Relaxed surfaces of Sb8Se3S9 (P-1)

Miller indices refer to the conventional cell with roughly a = 7.8 Å, b = 11.3 Å, c = 12.8 Å, alpha = 90.3°, beta = 107.7°, gamma = 90.0°. A slab's termination, or an adsorbate's site, needn't be the most stable one. Unless it was free, the lattice is the bulk crystal's, which may come from another functional.

A (001) slab (18 S, 16 Sb and 6 Se atoms), relaxed in r2SCAN+rVV10 with the first 13 atoms held:
40
Lattice="7.6469 0 0 0.0034 11.0461 0 0 0 24.783" pbc="T T F"
Se 2.896 1.385 10.256
S 0.959 6.078 11.033
S 4.815 6.109 10.972
Sb 0.93 10.599 11.323
Sb 4.842 10.542 11.364
S 6.72 8.81 11.96
Se 2.879 8.783 12.092
Se 4.82 3.262 12.756
S 0.97 3.335 12.857
Sb 2.878 5.075 13.497
Sb 6.733 5.079 13.507
S 2.892 0.58 13.839
S 6.718 0.565 13.83
Se 4.798 2.111 6.948
S 0.98 2.118 7.106
Sb 2.846 0.448 7.848
Sb 6.759 0.403 7.844
S 6.724 4.965 7.932
S 2.876 4.95 7.978
Se 4.798 9.518 8.948
Sb 0.954 3.736 9.108
Sb 4.822 3.79 9.095
S 0.975 9.564 9.084
Sb 2.862 7.333 9.87
Sb 6.742 7.409 9.871
S 6.711 1.345 10.079
S 0.988 6.845 14.749
S 4.798 6.805 14.719
Sb 0.99 1.905 14.93
Sb 4.801 1.806 14.974
S 2.885 4.005 15.726
Sb 2.887 9.178 15.744
Sb 6.727 9.246 15.71
S 6.728 4.055 15.765
S 0.99 10.408 16.866
S 4.802 10.423 16.853
Sb 0.997 5.844 16.958
Sb 4.785 5.856 16.958
S 2.902 7.519 17.707
Se 6.706 7.573 17.851

A (01-2) slab (54 S, 48 Sb and 18 Se atoms), relaxed in r2SCAN+rVV10:
120
Lattice="7.6469 0 0 3.7996 24.6973 0 0 0 29.095" pbc="T T F"
Se 10.513 22.853 6.829
S 6.663 22.764 7.004
Sb 4.785 10.73 7.829
Sb 8.596 10.689 7.861
S 2.852 12.329 7.919
S 6.703 12.357 7.935
Sb 0.972 6.179 8.013
Sb 4.758 6.206 8.021
Se 6.677 4.242 8.14
S 2.874 4.364 8.242
S 2.866 8.316 8.216
S 6.687 8.259 8.202
S 8.569 18.495 8.189
S 4.771 18.477 8.254
Sb 6.722 24.617 8.438
Sb 10.449 24.693 8.482
Se 2.83 15.547 8.616
Sb 4.764 21.347 8.674
Sb 8.579 21.337 8.674
S 6.682 15.594 8.762
Sb 2.826 17.936 9.802
Sb 6.692 17.904 9.836
S 8.582 23.705 9.942
Sb 4.798 14.378 10.115
Se 4.766 23.726 10.073
Sb 8.536 14.332 10.186
S 8.587 10.373 10.339
S 10.486 20.895 10.349
S 0.964 2.344 10.369
S 4.764 2.325 10.382
Se 4.79 10.493 10.433
S 6.685 20.893 10.357
S 4.771 6.424 10.462
S 8.603 6.383 10.451
Sb 2.843 8.502 10.663
Sb 6.707 8.467 10.656
Sb 6.69 3.91 10.831
Sb 2.858 3.962 10.773
S 8.584 16.253 11.73
Se 4.749 16.389 11.773
Se 2.857 13.177 12.086
S 6.668 13.299 12.15
Sb 4.768 0.916 13.083
Sb 0.954 0.871 13.168
Sb 4.757 21.134 13.178
Sb 8.552 21.149 13.18
S 8.572 8.723 13.44
Se 10.465 19.171 13.353
S 6.674 19.281 13.42
S 10.493 23.21 13.434
S 6.651 23.268 13.44
S 2.857 2.523 13.485
S 6.685 2.553 13.466
S 4.777 8.72 13.513
Sb 6.717 15.269 13.606
Sb 2.806 15.238 13.667
Se 2.843 5.768 13.852
S 6.679 5.808 13.981
Sb 8.556 11.764 14.012
Sb 4.782 11.709 14.053
Sb 2.827 8.128 15.042
Sb 6.701 8.074 15.083
S 8.577 14.029 15.114
Se 4.767 14.069 15.243
Sb 4.803 4.599 15.428
Sb 0.892 4.568 15.489
S 2.832 11.117 15.582
S 4.752 17.314 15.61
S 8.571 17.285 15.629
S 0.935 0.556 15.675
Se 4.791 0.666 15.742
S 6.684 11.114 15.655
S 4.758 21.266 15.655
S 8.562 21.324 15.661
Sb 6.655 18.966 15.927
Sb 6.652 23.4 15.917
Sb 10.504 23.386 15.915
Sb 10.488 18.921 16.012
S 8.588 6.539 16.945
Se 4.752 6.66 17.009
Se 2.86 3.448 17.322
S 6.672 3.584 17.365
Sb 4.751 15.875 18.322
Sb 8.566 15.928 18.264
Sb 4.766 11.336 18.432
Sb 8.549 11.37 18.439
S 2.838 13.413 18.633
S 6.653 13.454 18.644
Se 2.819 9.344 18.662
S 2.846 17.512 18.713
S 6.646 17.493 18.726
S 4.724 23.641 18.738
S 8.57 23.64 18.746
S 6.669 9.464 18.756
Sb 6.72 5.506 18.909
Sb 2.811 5.459 18.98
Se 6.643 20.808 19.022
S 10.474 20.83 19.153
Sb 0.917 1.933 19.259
Sb 4.783 1.901 19.293
S 0.927 4.243 20.333
Sb 6.645 23.187 20.421
Sb 10.477 23.197 20.421
Se 4.779 4.29 20.479
Sb 8.607 19.842 20.613
Sb 4.687 19.917 20.657
S 2.838 1.36 20.841
S 6.687 1.342 20.906
S 4.743 11.521 20.879
S 8.569 11.579 20.893
S 4.736 15.473 20.853
Se 8.579 15.595 20.955
Sb 2.851 13.631 21.074
Sb 6.637 13.658 21.082
S 4.758 7.508 21.175
S 8.553 7.48 21.16
Sb 6.661 9.148 21.234
Sb 2.824 9.107 21.266
S 4.746 21.771 22.091
Se 8.543 21.681 22.266

A (012) slab (54 S, 48 Sb and 18 Se atoms), relaxed in r2SCAN+rVV10 with the first 76 atoms held:
120
Lattice="7.6469 0 0 3.8131 24.8109 0 0 0 31.5249" pbc="T T F"
Sb 6.672 16.315 11.634
Sb 2.9 16.375 11.655
Sb 10.568 20.838 11.687
Sb 6.656 20.907 11.676
Se 8.599 18.723 11.815
Se 8.619 22.806 11.817
S 4.786 18.742 11.942
S 4.778 22.723 11.923
S 2.88 8.529 12.112
S 6.701 8.538 12.127
S 4.769 14.711 12.096
S 8.625 14.766 12.055
Sb 0.951 1.94 12.221
Sb 4.806 1.939 12.231
Sb 6.696 5.432 12.432
Sb 2.885 5.533 12.412
Se 8.63 11.42 12.367
S 4.78 11.44 12.49
S 6.715 3.205 13.586
Sb 4.798 9.213 13.644
Se 2.865 3.225 13.709
Sb 8.609 9.112 13.664
Sb 6.688 12.706 13.845
S 4.793 6.107 13.95
Sb 2.896 12.705 13.855
S 0.967 6.117 13.964
S 6.682 24.69 14.021
S 10.538 24.745 13.98
S 10.521 20.714 14.134
S 2.882 16.733 14.153
Se 6.688 16.65 14.26
Se 6.709 20.734 14.261
Sb 8.651 18.549 14.401
Sb 4.739 18.618 14.39
Sb 4.76 23.081 14.421
Sb 8.635 23.141 14.442
S 2.891 10.8 15.407
S 6.695 10.777 15.362
S 8.606 13.71 15.64
S 4.803 13.732 15.685
Sb 2.863 1.368 16.606
Sb 6.737 1.428 16.627
Sb 2.846 5.961 16.647
Sb 6.758 5.892 16.658
Se 4.789 3.776 16.786
Se 4.809 7.859 16.788
S 0.977 3.795 16.914
S 8.615 7.776 16.895
S 8.628 24.63 17.027
S 2.884 18.393 17.083
S 6.705 18.402 17.098
S 4.773 24.575 17.067
Sb 4.81 11.803 17.203
Sb 8.601 11.804 17.193
Se 8.633 21.284 17.339
Sb 6.7 15.296 17.404
Sb 2.888 15.397 17.384
S 4.783 21.304 17.462
S 6.718 13.069 18.557
Sb 8.613 18.976 18.635
Sb 4.801 19.077 18.616
Se 2.868 13.089 18.681
Sb 6.691 22.57 18.816
Sb 10.546 22.569 18.827
S 4.796 15.971 18.921
S 8.617 15.981 18.936
S 2.873 9.743 18.993
S 6.728 9.798 18.952
S 6.72 1.786 19.125
S 6.711 5.767 19.105
Se 2.879 1.703 19.231
Se 2.899 5.787 19.233
Sb 4.842 3.602 19.372
Sb 0.93 3.671 19.361
Sb 8.598 8.134 19.393
Sb 4.825 8.194 19.413
S 6.701 23.034 7.114
S 10.504 23.038 7.116
Se 0.973 1.406 7.275
S 4.784 1.414 7.421
Sb 4.78 23.872 8.477
Sb 8.602 23.934 8.474
Sb 2.901 2.658 8.827
Sb 6.685 2.669 8.825
S 6.7 0.842 10.411
S 2.883 0.852 10.444
S 0.962 3.803 10.595
S 4.795 3.825 10.646
S 6.703 20.644 20.362
S 10.535 20.665 20.406
S 4.797 23.634 20.606
S 8.616 23.62 20.577
Sb 2.863 10.968 21.811
Sb 6.737 11.016 21.816
Sb 6.755 15.715 21.825
Sb 2.848 15.766 21.817
Se 4.792 13.581 21.908
Se 4.805 17.755 21.971
S 8.628 13.617 22.053
S 8.622 17.685 22.072
S 4.813 9.408 22.193
S 8.611 9.354 22.229
Sb 4.812 21.802 22.229
Sb 8.598 21.803 22.224
Sb 2.896 0.561 22.538
Sb 6.717 0.627 22.531
S 6.713 23.093 23.591
Se 10.524 23.107 23.734
S 0.995 1.454 23.899
S 4.794 1.458 23.901
S 6.721 11.533 24.304
S 6.709 15.583 24.262
Se 2.878 11.459 24.448
Se 2.9 15.596 24.403
S 10.525 19.748 24.412
S 6.721 19.792 24.357
Sb 4.843 13.369 24.483
Sb 8.576 13.443 24.487
Sb 8.605 18.12 24.519
Sb 4.818 18.161 24.552

A (012) slab (54 S, 48 Sb and 18 Se atoms), relaxed in r2SCAN+rVV10:
120
Lattice="7.6469 0 0 3.8131 24.8109 0 0 0 28.962" pbc="T T F"
S 0.977 4.324 6.937
S 4.783 4.338 6.949
S 8.606 14.715 7.836
Sb 2.882 16.333 7.781
Sb 6.66 16.296 7.759
S 4.759 14.655 7.904
Sb 10.561 20.941 7.92
Sb 6.644 21.005 7.925
Se 8.588 18.793 7.987
Se 8.612 22.904 8.007
S 4.781 18.798 8.126
S 4.767 22.825 8.16
S 2.894 8.642 8.285
S 6.701 8.651 8.288
Sb 0.925 2.468 8.355
Sb 4.839 2.476 8.369
Sb 2.887 5.764 8.65
Sb 6.705 5.758 8.649
Se 8.625 11.546 8.667
S 4.789 11.534 8.835
S 6.709 3.381 9.871
Sb 4.797 9.223 9.88
Sb 8.62 9.181 9.88
Se 2.877 3.35 10.004
S 6.719 0.073 10.238
Sb 2.904 12.774 10.209
Sb 6.688 12.764 10.198
S 2.861 0.006 10.277
S 0.96 6.191 10.333
S 4.805 6.182 10.321
S 2.867 16.658 10.255
Se 6.685 16.581 10.365
S 10.508 20.715 10.353
Se 6.699 20.744 10.501
Sb 4.732 18.596 10.565
Sb 8.643 18.551 10.572
Sb 4.752 23.219 10.693
Sb 8.631 23.275 10.689
S 6.709 10.832 11.728
S 2.885 10.853 11.759
S 8.616 13.79 12.106
S 4.795 13.814 12.154
Sb 2.86 1.38 13.005
Sb 6.739 1.441 13.016
Sb 6.76 5.95 13.135
Sb 2.85 6.019 13.125
Se 4.791 3.8 13.227
Se 4.809 7.939 13.304
S 8.628 24.605 13.339
S 0.978 3.813 13.357
S 8.618 7.853 13.421
S 2.891 18.383 13.413
S 6.699 18.393 13.421
S 4.772 24.544 13.389
Sb 4.815 11.84 13.615
Sb 8.605 11.812 13.565
Se 8.629 21.337 13.755
S 4.783 21.333 13.906
Sb 6.7 15.301 13.969
Sb 2.887 15.376 13.978
Sb 8.614 18.997 14.984
Sb 4.801 19.072 14.993
S 6.718 13.04 15.056
Se 2.872 13.036 15.207
Sb 6.686 22.533 15.347
Sb 10.542 22.561 15.397
S 6.717 1.71 15.541
S 4.801 15.98 15.541
S 8.61 15.99 15.549
S 6.71 5.749 15.605
S 2.873 9.768 15.623
S 6.729 9.829 15.573
Se 2.879 1.624 15.658
Se 2.897 5.763 15.735
Sb 4.838 3.544 15.837
Sb 0.927 3.613 15.827
Sb 8.596 8.122 15.946
Sb 4.828 8.182 15.957
S 6.705 20.559 16.808
S 10.532 20.583 16.856
S 4.792 23.541 17.234
S 8.616 23.521 17.203
Sb 2.87 11.098 18.272
Sb 6.749 11.154 18.269
Sb 2.858 15.822 18.39
Sb 6.769 15.777 18.397
Se 4.802 13.629 18.461
S 2.883 3.38 18.641
S 6.728 3.371 18.629
S 8.64 13.659 18.609
Se 4.816 17.792 18.597
S 8.615 9.489 18.724
S 4.827 9.556 18.685
S 8.634 17.715 18.706
Sb 4.813 21.609 18.764
Sb 8.597 21.599 18.753
Se 4.811 6.213 18.958
Sb 2.891 0.34 19.082
Sb 6.715 0.381 19.082
S 0.979 6.181 19.091
S 6.712 22.84 20.127
Sb 0.983 3.804 20.313
Sb 4.8 3.799 20.312
Se 10.523 22.827 20.295
Sb 2.849 7.086 20.593
Sb 6.763 7.095 20.607
S 0.987 0.911 20.674
S 4.794 0.921 20.677
S 6.734 11.548 20.802
S 6.72 15.575 20.836
Se 2.889 11.469 20.955
Sb 4.857 13.368 21.037
Sb 8.586 13.432 21.042
Se 2.913 15.58 20.975
S 6.742 19.718 21.058
S 10.542 19.658 21.126
Sb 8.619 18.04 21.181
Sb 4.841 18.077 21.203
S 2.904 5.224 22.013
S 6.711 5.238 22.025

A (001) slab (36 S, 32 Sb and 12 Se atoms), relaxed in r2SCAN+rVV10 with the first 44 atoms held:
80
Lattice="7.6469 0 0 0.0034 11.0461 0 0 0 35.9499" pbc="T T F"
S 6.72 8.81 11.96
Se 2.879 8.783 12.092
Se 4.82 3.262 12.756
S 0.97 3.335 12.857
Sb 2.878 5.075 13.497
Sb 6.733 5.079 13.507
S 2.892 0.58 13.839
S 6.718 0.565 13.83
S 4.796 6.779 14.649
S 0.993 6.82 14.679
Sb 0.988 1.866 14.89
Sb 4.8 1.784 14.953
Sb 6.725 9.071 15.446
Sb 2.89 8.99 15.509
S 2.885 4.036 15.72
S 6.729 4.076 15.751
S 0.986 10.275 16.561
S 4.807 10.291 16.57
Sb 1 5.78 16.903
Sb 4.792 5.777 16.892
S 2.908 7.52 17.542
Se 6.705 7.594 17.643
Se 0.999 2.072 18.307
S 4.805 2.045 18.44
Sb 6.684 0.313 19.036
Sb 2.948 0.256 19.077
S 6.71 4.746 19.428
S 2.919 4.777 19.367
Se 0.983 9.47 20.143
S 4.817 9.545 20.248
Sb 4.788 3.489 20.509
Sb 1.015 3.552 20.5
Sb 6.703 7.239 21.066
Sb 2.931 7.302 21.057
S 2.902 1.246 21.318
Se 6.736 1.321 21.423
S 1.009 6.046 22.139
S 4.8 6.015 22.2
Sb 1.035 10.479 22.531
Sb 4.77 10.536 22.49
S 2.913 8.746 23.127
Se 6.719 8.72 23.259
Se 1.013 3.198 23.923
S 4.81 3.271 24.024
Se 4.812 2.095 6.821
S 0.965 2.105 6.976
Sb 6.757 0.403 7.742
Sb 2.842 0.466 7.703
S 2.879 4.974 7.832
S 6.721 5.004 7.782
Se 4.791 9.519 8.875
Sb 0.953 3.797 8.969
Sb 4.824 3.846 8.965
S 0.982 9.559 9.017
Sb 2.861 7.375 9.845
Sb 6.742 7.433 9.85
S 6.712 1.333 9.994
Se 2.891 1.435 10.095
S 4.809 6.044 10.837
S 0.969 6.013 10.897
Sb 0.936 10.647 11.214
Sb 4.836 10.598 11.248
Sb 6.718 5.049 24.749
Sb 2.925 5.081 24.777
S 2.913 0.449 25.132
S 6.725 0.474 25.137
S 0.993 6.752 25.953
S 4.826 6.779 25.978
Sb 4.825 1.881 26.12
Sb 0.993 1.793 26.166
S 6.728 3.951 26.949
S 2.916 4.001 26.99
Sb 2.919 9.237 26.974
Sb 6.727 9.191 26.996
S 0.993 10.378 28.139
Sb 0.976 5.808 28.204
Sb 4.841 5.8 28.21
S 4.829 10.367 28.156
S 6.74 7.453 28.947
Se 2.903 7.501 29.106
